Relaxed structures: Fd-3m TiW(100) [bcc (100)] on Fm-3m YSe(100)

4 cells of TiW(100) on 5 of YSe(100), with [01-1] along [01-3]; the film is strained by +1.2% and +1.2% in the plane and −1.6% along its normal. The learned potential PET-MAD placed the film on the substrate, for up to three pairs of terminations. DFT then relaxed up to 6 Å on each side of the interface, with the rest of the substrate held and the rest of the film rigid, and the same atoms of each slab alone.

The strained slab of Fd-3m TiW(100) [bcc (100)] alone (32 Ti and 32 W atoms), relaxed in r2SCAN+rVV10:
64
Lattice="4.0599 8.1197 0 -8.1197 4.0599 0 0 0 24" pbc="T T F"
Ti 1.034 3.058 6.577
Ti -3.026 5.088 6.577
Ti 3.064 7.118 6.577
Ti -0.996 9.148 6.577
W -2.011 2.043 6.835
W -6.07 4.073 6.835
W 0.019 6.103 6.835
W -4.041 8.133 6.835
Ti 0.019 1.028 8.046
Ti -4.041 3.058 8.046
Ti 2.049 5.088 8.046
Ti -2.011 7.118 8.046
W -0.996 4.073 8.117
W -5.055 6.103 8.117
W 1.034 8.133 8.117
W -3.026 10.163 8.117
Ti -2.011 2.043 9.637
Ti -6.07 4.073 9.637
Ti 0.019 6.103 9.637
Ti -4.041 8.133 9.637
W 1.034 3.058 9.655
W -3.025 5.088 9.655
W 3.064 7.118 9.655
W -0.995 9.148 9.655
Ti -0.996 4.074 11.246
Ti -5.055 6.103 11.246
Ti 1.034 8.133 11.246
Ti -3.026 10.163 11.246
W 0.019 1.028 11.251
W -4.04 3.058 11.251
W 2.049 5.088 11.251
W -2.01 7.118 11.251
W -2.011 2.043 12.772
Ti 1.034 3.058 12.772
W -6.071 4.073 12.772
Ti -3.026 5.088 12.772
W 0.019 6.103 12.772
Ti 3.064 7.118 12.772
W -4.041 8.133 12.772
Ti -0.996 9.148 12.772
W -0.996 4.072 14.32
W -5.056 6.102 14.32
W 1.034 8.132 14.32
W -3.026 10.162 14.32
Ti 0.017 1.03 14.356
Ti -4.043 3.06 14.356
Ti 2.047 5.09 14.356
Ti -2.013 7.12 14.356
Ti -2.012 2.042 15.935
W 1.034 3.058 15.915
Ti -6.072 4.072 15.935
W -3.025 5.088 15.915
Ti 0.018 6.102 15.935
W 3.064 7.118 15.915
Ti -4.042 8.132 15.935
W -0.995 9.148 15.915
W 0.02 1.031 17.238
W -4.039 3.061 17.238
W 2.05 5.091 17.238
W -2.009 7.12 17.238
Ti -0.996 4.071 17.474
Ti -5.055 6.101 17.474
Ti 1.034 8.131 17.474
Ti -3.026 10.161 17.474
